Relaxed structures from a DFT study of these cases:
- the reaction C6H9* + H2 → hexyne + H* at a full inhibitor layer of 3-hexyne (bound by hexyne → C6H9* + ½ H2; 3.3 per nm²) on bare Mo(110)
- H2 adsorbed on a full inhibitor layer of 3-hexyne (bound by hexyne → C6H9* + ½ H2; 3.3 per nm²) on bare Mo(110)

They can include metastable forms and reference structures, such as a clean host or a free molecule. Learned potentials proposed many of the starting structures, and made any amorphous part.

A slab (C30H45Mo88), relaxed in r2SCAN+rVV10 with the first 44 atoms held:
163
Lattice="12.9631 0 0 -6.1003 11.8623 0 0 0 27.5" pbc="T T F"
Mo 6.482 0 6
Mo 9.15 0.539 6
Mo 11.819 1.078 6
Mo 1.525 1.618 6
Mo 4.194 2.157 6
Mo 6.863 2.696 6
Mo 9.532 3.235 6
Mo -0.762 3.774 6
Mo 1.906 4.314 6
Mo 4.575 4.853 6
Mo 7.244 5.392 6
Mo -3.05 5.931 6
Mo -0.381 6.47 6
Mo 2.288 7.01 6
Mo 4.957 7.549 6
Mo 7.625 8.088 6
Mo -2.669 8.627 6
Mo 0 9.166 6
Mo 2.669 9.706 6
Mo 5.338 10.245 6
Mo -4.957 10.784 6
Mo -2.288 11.323 6
Mo 0 0 8.223
Mo 2.669 0.539 8.223
Mo 5.338 1.078 8.223
Mo 8.007 1.618 8.223
Mo 10.676 2.157 8.223
Mo 0.381 2.696 8.223
Mo 3.05 3.235 8.223
Mo 5.719 3.774 8.223
Mo 8.388 4.314 8.223
Mo -1.906 4.853 8.223
Mo 0.763 5.392 8.223
Mo 3.431 5.931 8.223
Mo 6.1 6.47 8.223
Mo 8.769 7.01 8.223
Mo -1.525 7.549 8.223
Mo 1.144 8.088 8.223
Mo 3.813 8.627 8.223
Mo 6.482 9.166 8.223
Mo -3.813 9.706 8.223
Mo -1.144 10.245 8.223
Mo 1.525 10.784 8.223
Mo 4.194 11.323 8.223
Mo 9.143 0.519 10.45
Mo 11.825 1.062 10.408
Mo 6.864 2.708 10.417
Mo 1.897 4.329 10.425
Mo -0.388 6.459 10.449
Mo 7.626 8.061 10.436
Mo -2.705 8.642 10.401
Mo 0.036 9.188 10.429
Mo 6.495 0.013 10.461
Mo 1.52 1.62 10.484
Mo 4.191 2.165 10.453
Mo 9.529 3.23 10.471
Mo -0.747 3.764 10.468
Mo 4.563 4.856 10.475
Mo 7.236 5.405 10.481
Mo 9.908 5.923 10.483
Mo 2.266 7.01 10.46
Mo 4.949 7.545 10.485
Mo 2.685 9.703 10.465
Mo 5.353 10.249 10.487
Mo -4.957 10.785 10.493
Mo -2.283 11.356 10.452
Mo -1.532 7.689 12.488
Mo -3.851 9.682 12.536
Mo -1.229 10.183 12.544
Mo 10.726 2.149 12.603
Mo 0.38 2.695 12.591
Mo 5.736 3.752 12.633
Mo 3.451 5.921 12.636
Mo 1.223 8.129 12.645
Mo 6.491 9.11 12.636
Mo 4.224 11.285 12.625
Mo 0.085 0.02 12.737
Mo 2.79 0.504 12.731
Mo 5.41 1.143 12.653
Mo 8.058 1.581 12.657
Mo 3.027 3.196 12.66
Mo 8.397 4.233 12.661
Mo 0.647 5.5 12.703
Mo 6.127 6.436 12.661
Mo 8.821 6.966 12.685
Mo 3.797 8.638 12.664
Mo -1.967 4.805 12.787
Mo 1.421 10.768 12.788
C -0.943 6.316 14.045
C 9.11 2.667 14.141
C 4.064 4.34 14.139
C -2.369 6.526 14.101
C 5.739 10.804 14.148
C -0.249 11.437 14.149
C 5.054 5.35 14.204
C 4.858 9.697 14.23
C -1.65 11.679 14.168
C 10.134 3.613 14.341
C 0.373 6.673 14.59
H 0.516 7.798 14.551
C 8.436 1.649 14.9
C 3.48 3.25 14.881
H 8.682 7.169 14.896
C 0.756 10.772 14.927
C 6.712 11.427 14.991
H 1.625 11.391 15.144
H 2.632 0.386 15.158
H 4.23 2.54 15.218
H 9.117 0.881 15.272
H 1.48 3.88 15.344
C -3.282 6.808 15.268
H 6.114 6.872 15.267
H 12.55 0.548 15.368
H 6.6 2.645 15.426
C -2.538 11.689 15.392
C 5.5 5.987 15.507
H 3.613 8.458 15.472
H 7.959 9.726 15.483
H -0.578 2.586 15.618
C 4.421 9.194 15.599
H -2.878 10.669 15.572
H -2.501 8.763 15.699
C 2.308 3.353 15.817
C 10.604 3.783 15.787
H 9.431 5.884 15.792
H -0.427 9.197 15.81
C 7.345 1.99 15.88
H -1.807 4.716 15.9
H 7.198 4.738 15.959
C 0.817 6.266 15.981
H 4.61 6.379 16.014
H 5.254 8.642 16.045
C 0.477 9.771 16.011
C 7.463 10.569 15.979
H 1.953 2.353 16.085
H 1.907 6.23 16.06
H 1.311 9.074 16.119
H 6.835 1.09 16.225
H 10.973 1.683 16.186
C 11.494 2.64 16.249
H 0.426 5.283 16.242
C -2.757 7.851 16.24
H 3.102 10.813 16.178
H 9.724 3.838 16.44
C 6.29 5.095 16.449
H -4.752 11.139 16.526
H 4.516 1.384 16.611
C 3.971 10.283 16.565
C 4.139 0.368 16.699
H 2.559 3.88 16.749
H 0.448 6.975 16.733
H -1.854 7.485 16.734
H 6.781 10.146 16.729
H 4.761 11.018 16.725
H 7.744 2.498 16.768
H 5.705 4.225 16.753
H -3.498 8.093 17.005
H 0.356 10.262 16.985
H -1.142 11.599 17.041
H -1.148 2.789 17.284
H 6.574 5.647 17.348
H 3.366 0.362 17.472
H 3.699 9.853 17.531

A slab (C30H47Mo88), relaxed in r2SCAN+rVV10 with the first 44 atoms held:
165
Lattice="12.9631 0 0 -6.1003 11.8623 0 0 0 27.5" pbc="T T F"
Mo 6.482 0 6
Mo 9.15 0.539 6
Mo 11.819 1.078 6
Mo 1.525 1.618 6
Mo 4.194 2.157 6
Mo 6.863 2.696 6
Mo 9.532 3.235 6
Mo -0.762 3.774 6
Mo 1.906 4.314 6
Mo 4.575 4.853 6
Mo 7.244 5.392 6
Mo -3.05 5.931 6
Mo -0.381 6.47 6
Mo 2.288 7.01 6
Mo 4.957 7.549 6
Mo 7.625 8.088 6
Mo -2.669 8.627 6
Mo 0 9.166 6
Mo 2.669 9.706 6
Mo 5.338 10.245 6
Mo -4.957 10.784 6
Mo -2.288 11.323 6
Mo 0 0 8.223
Mo 2.669 0.539 8.223
Mo 5.338 1.078 8.223
Mo 8.007 1.618 8.223
Mo 10.676 2.157 8.223
Mo 0.381 2.696 8.223
Mo 3.05 3.235 8.223
Mo 5.719 3.774 8.223
Mo 8.388 4.314 8.223
Mo -1.906 4.853 8.223
Mo 0.763 5.392 8.223
Mo 3.431 5.931 8.223
Mo 6.1 6.47 8.223
Mo 8.769 7.01 8.223
Mo -1.525 7.549 8.223
Mo 1.144 8.088 8.223
Mo 3.813 8.627 8.223
Mo 6.482 9.166 8.223
Mo -3.813 9.706 8.223
Mo -1.144 10.245 8.223
Mo 1.525 10.784 8.223
Mo 4.194 11.323 8.223
Mo 9.145 0.516 10.445
Mo 11.836 1.069 10.416
Mo 6.87 2.708 10.412
Mo -0.762 3.784 10.442
Mo 1.892 4.319 10.438
Mo 7.625 8.065 10.437
Mo -2.705 8.642 10.401
Mo 0.037 9.188 10.429
Mo 6.493 0.013 10.459
Mo 1.53 1.612 10.472
Mo 4.195 2.166 10.451
Mo 9.535 3.23 10.472
Mo 4.561 4.856 10.476
Mo 7.24 5.406 10.478
Mo 9.906 5.926 10.485
Mo -0.387 6.458 10.455
Mo 2.262 7.004 10.466
Mo 4.946 7.545 10.484
Mo 2.683 9.702 10.463
Mo 5.354 10.252 10.491
Mo -4.958 10.784 10.496
Mo -2.283 11.354 10.452
Mo -1.532 7.693 12.488
Mo -3.859 9.691 12.542
Mo -1.236 10.183 12.543
Mo 5.41 1.143 12.647
Mo 8.052 1.576 12.649
Mo 10.702 2.153 12.599
Mo 0.408 2.699 12.616
Mo 5.749 3.755 12.626
Mo 3.457 5.915 12.647
Mo 6.488 9.113 12.64
Mo 4.215 11.286 12.624
Mo 2.782 0.512 12.716
Mo 3.048 3.212 12.679
Mo 8.395 4.233 12.661
Mo 0.647 5.509 12.725
Mo 6.13 6.445 12.655
Mo 8.818 6.97 12.683
Mo 1.219 8.133 12.65
Mo 3.789 8.631 12.661
Mo 0.076 0.013 12.766
Mo -1.973 4.802 12.793
Mo 1.418 10.766 12.787
C -0.958 6.316 14.048
C 9.103 2.657 14.138
C 4.154 4.303 14.14
C -2.384 6.538 14.096
C 5.737 10.763 14.142
C -0.256 11.436 14.148
C 5.079 5.369 14.209
C 4.831 9.682 14.233
C -1.656 11.68 14.163
H 0.406 2.019 14.339
C 10.12 3.608 14.354
H 0.577 2.869 14.45
C 0.35 6.687 14.604
H 0.484 7.813 14.559
C 8.417 1.638 14.886
C 3.556 3.237 14.905
H 8.67 7.211 14.877
C 0.751 10.77 14.922
C 6.656 11.446 15.009
H 4.28 2.462 15.141
H 1.625 11.386 15.128
H 2.643 0.449 15.154
H 9.091 0.859 15.244
C -3.295 6.853 15.257
H 6.129 6.889 15.285
H 12.372 0.505 15.44
H 6.599 2.65 15.442
C -2.549 11.715 15.385
C 5.521 5.998 15.517
H 3.586 8.453 15.485
H -4.995 9.796 15.49
H -2.492 8.81 15.635
C 4.395 9.189 15.606
H -2.928 10.708 15.557
H 1.763 4.108 15.685
C 10.502 3.822 15.822
H 9.413 5.947 15.806
H -0.432 9.214 15.838
C 7.34 1.982 15.88
H -1.827 4.704 15.922
C 2.563 3.454 16.01
H 7.218 4.745 15.952
C 0.761 6.296 16.009
H 4.627 6.378 16.026
C 0.482 9.779 16.018
C 7.446 10.617 15.993
H -0.757 2.512 16.086
H 1.848 6.304 16.13
H 5.23 8.64 16.051
H 1.31 9.074 16.115
H 6.824 1.084 16.221
C -2.766 7.918 16.202
H 3.09 10.823 16.181
H 2.117 2.506 16.326
H 0.396 5.298 16.253
H 10.651 1.717 16.365
H 9.577 4.024 16.378
C 6.313 5.1 16.45
C 11.205 2.647 16.493
H -4.786 11.214 16.537
H 4.539 1.37 16.627
C 3.951 10.282 16.571
C 4.143 0.36 16.699
H 0.337 6.986 16.748
H -1.873 7.555 16.715
H 6.784 10.168 16.747
H 4.747 11.007 16.742
H 7.756 2.476 16.77
H 5.73 4.228 16.75
H 3.033 3.907 16.896
H -3.51 8.193 16.952
H 0.385 10.278 16.99
H -1.152 11.568 17.029
H 6.604 5.646 17.351
H 3.371 0.356 17.473
H 3.666 9.851 17.534
H 11.304 2.835 17.565

A slab (C30H47Mo88), relaxed in r2SCAN+rVV10 with the first 44 atoms held:
165
Lattice="12.9631 0 0 -6.1003 11.8623 0 0 0 27.5" pbc="T T F"
Mo 6.482 0 6
Mo 9.15 0.539 6
Mo 11.819 1.078 6
Mo 1.525 1.618 6
Mo 4.194 2.157 6
Mo 6.863 2.696 6
Mo 9.532 3.235 6
Mo -0.762 3.774 6
Mo 1.906 4.314 6
Mo 4.575 4.853 6
Mo 7.244 5.392 6
Mo -3.05 5.931 6
Mo -0.381 6.47 6
Mo 2.288 7.01 6
Mo 4.957 7.549 6
Mo 7.625 8.088 6
Mo -2.669 8.627 6
Mo 0 9.166 6
Mo 2.669 9.706 6
Mo 5.338 10.245 6
Mo -4.957 10.784 6
Mo -2.288 11.323 6
Mo 0 0 8.223
Mo 2.669 0.539 8.223
Mo 5.338 1.078 8.223
Mo 8.007 1.618 8.223
Mo 10.676 2.157 8.223
Mo 0.381 2.696 8.223
Mo 3.05 3.235 8.223
Mo 5.719 3.774 8.223
Mo 8.388 4.314 8.223
Mo -1.906 4.853 8.223
Mo 0.763 5.392 8.223
Mo 3.431 5.931 8.223
Mo 6.1 6.47 8.223
Mo 8.769 7.01 8.223
Mo -1.525 7.549 8.223
Mo 1.144 8.088 8.223
Mo 3.813 8.627 8.223
Mo 6.482 9.166 8.223
Mo -3.813 9.706 8.223
Mo -1.144 10.245 8.223
Mo 1.525 10.784 8.223
Mo 4.194 11.323 8.223
Mo 9.139 0.518 10.446
Mo 11.836 1.064 10.417
Mo 4.196 2.166 10.45
Mo 6.87 2.71 10.412
Mo -0.76 3.779 10.438
Mo 1.892 4.319 10.434
Mo 7.626 8.065 10.442
Mo -2.705 8.64 10.403
Mo 0.035 9.186 10.43
Mo 6.495 0.015 10.463
Mo 1.53 1.61 10.471
Mo 9.535 3.229 10.468
Mo 4.562 4.857 10.475
Mo 7.242 5.407 10.481
Mo 9.907 5.927 10.485
Mo -0.389 6.459 10.453
Mo 2.263 7.005 10.463
Mo 4.948 7.547 10.485
Mo 2.683 9.703 10.462
Mo 5.354 10.251 10.49
Mo -4.957 10.781 10.496
Mo -2.285 11.353 10.453
Mo -1.539 7.688 12.498
Mo -1.239 10.178 12.539
Mo 5.412 1.145 12.645
Mo 10.686 2.151 12.586
Mo 0.409 2.702 12.612
Mo 5.75 3.757 12.626
Mo 3.46 5.916 12.643
Mo 1.221 8.13 12.642
Mo 6.491 9.117 12.649
Mo -3.862 9.688 12.551
Mo 4.204 11.291 12.619
Mo 2.778 0.51 12.714
Mo 8.063 1.586 12.67
Mo 3.045 3.212 12.673
Mo 8.394 4.238 12.664
Mo 0.653 5.502 12.716
Mo 6.13 6.449 12.658
Mo 8.823 6.961 12.688
Mo 3.79 8.633 12.661
Mo 0.067 0.02 12.764
Mo -1.958 4.792 12.777
Mo 1.415 10.769 12.787
C -0.938 6.31 14.039
C 4.152 4.301 14.136
C -2.368 6.502 14.104
C 5.723 10.778 14.141
C -0.263 11.433 14.137
C 9.08 2.711 14.188
C 5.071 5.371 14.21
C 4.827 9.689 14.233
C -1.665 11.674 14.152
H 0.368 1.989 14.335
C 10.196 3.55 14.355
H 0.493 2.837 14.467
H 0.498 7.814 14.538
C 0.37 6.686 14.592
C 8.396 1.673 14.914
C 3.542 3.238 14.898
C 0.737 10.766 14.919
H 8.672 7.006 14.954
C 6.598 11.513 15.014
H 2.615 0.412 15.128
H 4.259 2.46 15.141
H 1.606 11.385 15.143
H 9.077 0.928 15.334
H 6.536 2.676 15.316
C -3.26 6.728 15.299
H 6.113 6.891 15.295
H 12.258 0.561 15.428
C -2.568 11.694 15.368
C 5.504 6 15.522
H 3.603 8.439 15.486
H -2.933 10.679 15.535
C 4.394 9.194 15.607
H -5.035 9.9 15.558
H -1.28 2.921 15.725
C 10.872 3.658 15.725
H 1.735 4.102 15.652
H -2.608 8.736 15.711
C 7.218 1.978 15.802
H -1.585 4.622 15.794
H 9.543 5.785 15.826
H -0.464 9.205 15.799
H 6.659 1.073 16.036
C 2.538 3.459 15.992
H 7.193 4.739 15.956
C 0.797 6.319 15.999
H 4.608 6.379 16.026
C 0.445 9.771 16.005
C 7.399 10.736 16.031
H 1.885 6.333 16.106
H 5.24 8.666 16.058
H 1.272 9.067 16.119
H 3.045 10.794 16.164
H 2.096 2.51 16.31
H 0.44 5.326 16.269
C -2.787 7.808 16.257
C 6.291 5.098 16.455
H -4.835 11.361 16.546
H 4.451 1.375 16.634
C 3.917 10.281 16.562
C 4.098 0.347 16.69
H 0.381 7.022 16.731
H -1.851 7.51 16.734
H 4.691 11.029 16.733
H 7.527 2.425 16.755
H 5.704 4.228 16.754
H 6.745 10.312 16.805
H 2.995 3.924 16.878
C 10.026 3.434 16.975
H 9.127 4.053 16.981
H -3.528 7.998 17.037
H 0.323 10.265 16.977
H -1.172 11.587 17.017
H 9.711 2.395 17.068
H 6.585 5.642 17.357
H 3.323 0.301 17.459
H 3.639 9.848 17.527
H 10.612 3.687 17.862

A slab (C30H45Mo88), relaxed in r2SCAN+rVV10 with the first 44 atoms held:
163
Lattice="12.9631 0 0 -6.1003 11.8623 0 0 0 27.5" pbc="T T F"
Mo 6.482 0 6
Mo 9.15 0.539 6
Mo 11.819 1.078 6
Mo 1.525 1.618 6
Mo 4.194 2.157 6
Mo 6.863 2.696 6
Mo 9.532 3.235 6
Mo -0.762 3.774 6
Mo 1.906 4.314 6
Mo 4.575 4.853 6
Mo 7.244 5.392 6
Mo -3.05 5.931 6
Mo -0.381 6.47 6
Mo 2.288 7.01 6
Mo 4.957 7.549 6
Mo 7.625 8.088 6
Mo -2.669 8.627 6
Mo 0 9.166 6
Mo 2.669 9.706 6
Mo 5.338 10.245 6
Mo -4.957 10.784 6
Mo -2.288 11.323 6
Mo 0 0 8.223
Mo 2.669 0.539 8.223
Mo 5.338 1.078 8.223
Mo 8.007 1.618 8.223
Mo 10.676 2.157 8.223
Mo 0.381 2.696 8.223
Mo 3.05 3.235 8.223
Mo 5.719 3.774 8.223
Mo 8.388 4.314 8.223
Mo -1.906 4.853 8.223
Mo 0.763 5.392 8.223
Mo 3.431 5.931 8.223
Mo 6.1 6.47 8.223
Mo 8.769 7.01 8.223
Mo -1.525 7.549 8.223
Mo 1.144 8.088 8.223
Mo 3.813 8.627 8.223
Mo 6.482 9.166 8.223
Mo -3.813 9.706 8.223
Mo -1.144 10.245 8.223
Mo 1.525 10.784 8.223
Mo 4.194 11.323 8.223
Mo 11.821 1.06 10.411
Mo 6.866 2.702 10.414
Mo 1.897 4.332 10.425
Mo -0.389 6.461 10.446
Mo 7.627 8.062 10.434
Mo -2.705 8.645 10.4
Mo 0.039 9.188 10.431
Mo 6.492 0.011 10.463
Mo 9.142 0.515 10.453
Mo 1.516 1.619 10.485
Mo 4.186 2.165 10.452
Mo 9.531 3.228 10.47
Mo -0.746 3.763 10.469
Mo 4.563 4.855 10.473
Mo 7.235 5.406 10.471
Mo 9.909 5.924 10.478
Mo 2.268 7.009 10.466
Mo 4.95 7.546 10.485
Mo 2.685 9.704 10.467
Mo 5.354 10.249 10.488
Mo -4.959 10.786 10.493
Mo -2.284 11.357 10.452
Mo -1.531 7.69 12.486
Mo -3.851 9.68 12.535
Mo 10.712 2.143 12.611
Mo 0.377 2.693 12.588
Mo 5.733 3.752 12.614
Mo 8.391 4.251 12.639
Mo 1.221 8.127 12.644
Mo 6.496 9.105 12.634
Mo -1.227 10.184 12.551
Mo 4.223 11.292 12.637
Mo 0.081 0.016 12.739
Mo 2.788 0.505 12.729
Mo 5.403 1.145 12.65
Mo 8.046 1.591 12.662
Mo 3.032 3.2 12.657
Mo 0.652 5.494 12.7
Mo 3.462 5.922 12.653
Mo 6.126 6.433 12.656
Mo 8.818 6.965 12.68
Mo 3.794 8.639 12.661
Mo -1.962 4.806 12.776
Mo 1.416 10.782 12.809
C -0.944 6.32 14.038
C 9.087 2.706 14.133
C -2.37 6.521 14.096
C 4.059 4.352 14.155
C 5.108 5.301 14.224
C 4.872 9.678 14.216
C 5.74 10.795 14.153
C -0.261 11.448 14.151
C -1.667 11.679 14.162
C 10.131 3.628 14.333
C 0.372 6.648 14.592
H 0.544 7.769 14.558
C 8.331 1.768 14.912
C 3.478 3.247 14.876
H 8.685 7.178 14.889
C 0.748 10.833 14.968
C 6.722 11.398 14.998
H 2.599 0.32 15.165
H 4.231 2.55 15.233
H 6.604 2.991 15.328
H 1.452 3.85 15.264
C -3.29 6.793 15.262
H 1.531 11.511 15.293
H 12.572 0.515 15.395
H 8.942 0.978 15.352
H 6.206 6.733 15.384
H 3.578 8.428 15.386
H -4.956 9.708 15.436
C -2.548 11.662 15.394
C 5.742 5.745 15.537
H -0.596 2.564 15.588
C 4.406 9.135 15.558
H -2.847 10.628 15.572
H -2.485 8.729 15.742
H -0.412 9.164 15.697
C 7.229 2.246 15.826
C 2.26 3.31 15.757
C 10.6 3.781 15.779
H 6.579 5.073 15.757
H 9.405 5.862 15.763
H -1.8 4.707 15.905
H 1.9 2.299 15.97
C 0.785 6.227 15.988
H 5.213 8.538 15.998
C 0.453 9.763 15.983
C 7.476 10.511 15.96
H 6.586 1.419 16.131
H 10.944 1.669 16.137
H 1.87 6.168 16.085
H 1.308 9.092 16.104
H 3.169 10.817 16.098
C 11.477 2.619 16.222
H 0.373 5.25 16.237
C -2.758 7.808 16.259
H 9.723 3.835 16.435
H 3.928 6.418 16.519
C 3.959 10.21 16.539
H -4.767 11.074 16.552
C 4.11 0.355 16.702
H 4.34 1.417 16.654
H 7.633 2.702 16.742
H 2.454 3.805 16.72
C 4.798 5.796 16.731
H 0.417 6.94 16.736
H 6.791 10.031 16.67
H -1.863 7.421 16.752
H 4.783 10.878 16.796
H 4.443 4.795 16.979
H -3.502 8.043 17.023
H 0.252 10.189 16.974
H -1.082 11.69 16.985
H -1.164 2.742 17.259
H 3.376 0.212 17.5
H 3.574 9.765 17.46
H 5.304 6.207 17.607

A slab (C24H37Mo88), relaxed in r2SCAN+rVV10 with the first 44 atoms held:
149
Lattice="12.9631 0 0 -6.1003 11.8623 0 0 0 27.5" pbc="T T F"
Mo 6.482 0 6
Mo 9.15 0.539 6
Mo 11.819 1.078 6
Mo 1.525 1.618 6
Mo 4.194 2.157 6
Mo 6.863 2.696 6
Mo 9.532 3.235 6
Mo -0.762 3.774 6
Mo 1.906 4.314 6
Mo 4.575 4.853 6
Mo 7.244 5.392 6
Mo -3.05 5.931 6
Mo -0.381 6.47 6
Mo 2.288 7.01 6
Mo 4.957 7.549 6
Mo 7.625 8.088 6
Mo -2.669 8.627 6
Mo 0 9.166 6
Mo 2.669 9.706 6
Mo 5.338 10.245 6
Mo -4.957 10.784 6
Mo -2.288 11.323 6
Mo 0 0 8.223
Mo 2.669 0.539 8.223
Mo 5.338 1.078 8.223
Mo 8.007 1.618 8.223
Mo 10.676 2.157 8.223
Mo 0.381 2.696 8.223
Mo 3.05 3.235 8.223
Mo 5.719 3.774 8.223
Mo 8.388 4.314 8.223
Mo -1.906 4.853 8.223
Mo 0.763 5.392 8.223
Mo 3.431 5.931 8.223
Mo 6.1 6.47 8.223
Mo 8.769 7.01 8.223
Mo -1.525 7.549 8.223
Mo 1.144 8.088 8.223
Mo 3.813 8.627 8.223
Mo 6.482 9.166 8.223
Mo -3.813 9.706 8.223
Mo -1.144 10.245 8.223
Mo 1.525 10.784 8.223
Mo 4.194 11.323 8.223
Mo 9.137 0.528 10.448
Mo 11.817 1.058 10.416
Mo 6.867 2.703 10.42
Mo 7.229 5.405 10.442
Mo -0.38 6.476 10.435
Mo 7.635 8.076 10.425
Mo -2.684 8.617 10.425
Mo 6.483 0.012 10.475
Mo 1.521 1.612 10.484
Mo 4.194 2.163 10.458
Mo 9.529 3.229 10.466
Mo -0.756 3.76 10.464
Mo 1.907 4.34 10.452
Mo 4.568 4.855 10.472
Mo -3.042 5.919 10.457
Mo 2.273 7.026 10.452
Mo 4.953 7.554 10.49
Mo 0.021 9.172 10.453
Mo 2.685 9.713 10.467
Mo 5.344 10.254 10.477
Mo -4.957 10.781 10.483
Mo -2.291 11.341 10.473
Mo 10.715 2.18 12.61
Mo 0.389 2.665 12.59
Mo 5.728 3.773 12.609
Mo 8.43 4.334 12.623
Mo 0.772 5.394 12.589
Mo 8.769 7.033 12.577
Mo -1.532 7.527 12.578
Mo 1.149 8.074 12.568
Mo 6.476 9.157 12.645
Mo -3.884 9.633 12.594
Mo -1.264 10.11 12.554
Mo 4.191 11.314 12.625
Mo 0.066 0.041 12.732
Mo 2.782 0.485 12.716
Mo 5.401 1.134 12.667
Mo 8.042 1.625 12.667
Mo 3.061 3.203 12.744
Mo -1.892 4.87 12.657
Mo 3.485 5.954 12.655
Mo 6.142 6.463 12.652
Mo 3.789 8.648 12.662
Mo 1.408 10.798 12.787
H 1.405 3.865 13.643
C 9.117 2.762 14.117
C -0.284 11.365 14.113
C -1.685 11.639 14.142
C 10.074 3.798 14.211
C 4.171 4.344 14.19
C 5.149 5.356 14.229
C 4.859 9.721 14.211
C 5.696 10.86 14.154
C 8.351 1.849 14.916
C 0.721 10.734 14.928
C 3.482 3.357 14.975
C 6.593 11.566 15.014
H 2.618 0.239 15.219
H 12.346 0.681 15.345
H 8.935 1.027 15.331
H 4.13 2.548 15.297
H 6.208 6.855 15.335
H -0.366 8.901 15.287
H 6.658 3.111 15.355
H 3.656 8.385 15.386
H 1.413 11.428 15.403
C -2.528 11.573 15.401
H -1.791 5.172 15.451
C 5.775 5.861 15.522
C 10.548 4.276 15.574
C 4.418 9.162 15.553
H -5.076 9.939 15.616
H -2.808 10.526 15.559
H -0.74 2.932 15.747
H 1.836 4.569 15.691
C 7.262 2.339 15.838
H 6.634 5.224 15.758
C 0.42 9.505 15.755
H 1.304 8.868 15.854
H 1.658 2.84 16.002
C 2.379 3.661 15.962
H 5.27 8.644 16.007
H 6.594 1.523 16.122
H 3.021 10.717 16.067
C 7.364 10.795 16.055
H 9.672 4.593 16.152
C -1.628 3.207 16.323
H 10.732 2.307 16.468
H 3.877 6.376 16.451
C 3.873 10.21 16.513
H 4.381 1.317 16.648
H -4.872 11.421 16.571
C 4.193 0.245 16.689
C 4.829 5.914 16.717
H 4.625 10.966 16.743
H 7.678 2.762 16.764
H 0.09 9.756 16.772
H 6.688 10.4 16.825
H -0.961 11.61 16.897
H 2.778 3.796 16.974
H 4.621 4.908 17.079
H -1.304 3.568 17.301
H 3.548 9.749 17.448
H 3.519 0.057 17.527
H 5.274 6.484 17.536

A molecule (C6H10), relaxed in r2SCAN+rVV10:
16
C6H10
C 2.027 -1.09 1.768
C 2.022 -0.355 0.424
C 0.714 0.177 0.077
C -0.382 0.609 -0.176
C -1.704 1.105 -0.52
C -2.35 0.327 -1.671
H 3.024 -1.474 1.99
H 1.33 -1.927 1.75
H 1.727 -0.42 2.573
H 2.75 0.463 0.449
H -2.349 1.057 0.364
H -1.635 2.165 -0.785
H -1.737 0.392 -2.569
H -3.339 0.729 -1.897
H -2.455 -0.726 -1.41
H 2.357 -1.033 -0.367
